Relaxed crystal structures

Th (Fm-3m), relaxed in PBE:
{"group": "Fm-3m", "cell": {"a": 5.043}, "sites": [["Th", "4a", 0, 0, 0]]}

ThN (Fm-3m), relaxed in PBE:
{"group": "Fm-3m", "cell": {"a": 5.173}, "sites": [["Th", "4a", 0, 0, 0], ["N", "4b", 0.5, 0.5, 0.5]]}

ThS (Fm-3m), relaxed in PBE:
{"group": "Fm-3m", "cell": {"a": 5.716}, "sites": [["Th", "4a", 0, 0, 0], ["S", "4b", 0.5, 0.5, 0.5]]}

ThP (Fm-3m), relaxed in PBE:
{"group": "Fm-3m", "cell": {"a": 5.857}, "sites": [["Th", "4a", 0, 0, 0], ["P", "4b", 0.5, 0.5, 0.5]]}

ThO (Fm-3m), relaxed in PBE:
{"group": "Fm-3m", "cell": {"a": 5.098}, "sites": [["Th", "4a", 0, 0, 0], ["O", "4b", 0.5, 0.5, 0.5]]}

ThC (Fm-3m), relaxed in PBE:
{"group": "Fm-3m", "cell": {"a": 5.348}, "sites": [["Th", "4a", 0, 0, 0], ["C", "4b", 0.5, 0.5, 0.5]]}

Th4CN3 (Pm-3m), relaxed in PBE:
{"group": "Pm-3m", "cell": {"a": 5.226}, "sites": [["Th", "1b", 0.5, 0.5, 0.5], ["Th", "3d", 0.5, 0, 0], ["C", "1a", 0, 0, 0], ["N", "3c", 0, 0.5, 0.5]]}

Th3Si2 (P4/mbm), relaxed in PBE:
{"group": "P4/mbm", "cell": {"a": 7.842, "c": 4.16}, "sites": [["Th", "2a", 0, 0, 0], ["Th", "4h", 0.1807, 0.6807, 0.5], ["Si", "4g", 0.3871, 0.8871, 0]]}

Th3CN2 (P-3m1), relaxed in PBE:
{"group": "P-3m1", "cell": {"a": 3.717, "c": 9.045}, "sites": [["C", "1a", 0, 0, 0], ["Th", "2d", "1/3", "2/3", 0.1675], ["N", "2d", "1/3", "2/3", 0.6558], ["Th", "1b", 0, 0, 0.5]]}

Th3CN2 (Immm), relaxed in PBE:
{"group": "Immm", "cell": {"a": 3.717, "b": 11.094, "c": 5.242}, "sites": [["C", "2a", 0, 0, 0], ["N", "4g", 0, 0.3358, 0], ["Th", "2c", 0.5, 0.5, 0], ["Th", "4h", 0, 0.3324, 0.5]]}

Th4C3O (Pm-3m), relaxed in PBE:
{"group": "Pm-3m", "cell": {"a": 5.296}, "sites": [["Th", "1b", 0.5, 0.5, 0.5], ["Th", "3d", 0.5, 0, 0], ["O", "1a", 0, 0, 0], ["C", "3c", 0, 0.5, 0.5]]}

Th2CN (I41/amd), relaxed in PBE:
{"group": "I4_1/amd", "origin": 1, "cell": {"a": 5.276, "c": 10.558}, "sites": [["C", "4a", 0, 0, 0], ["N", "4b", 0, 0, 0.5], ["Th", "8e", 0, 0, 0.2513]]}

ThSe (Fm-3m), relaxed in PBE:
{"group": "Fm-3m", "cell": {"a": 5.943}, "sites": [["Th", "4a", 0, 0, 0], ["Se", "4b", 0.5, 0.5, 0.5]]}
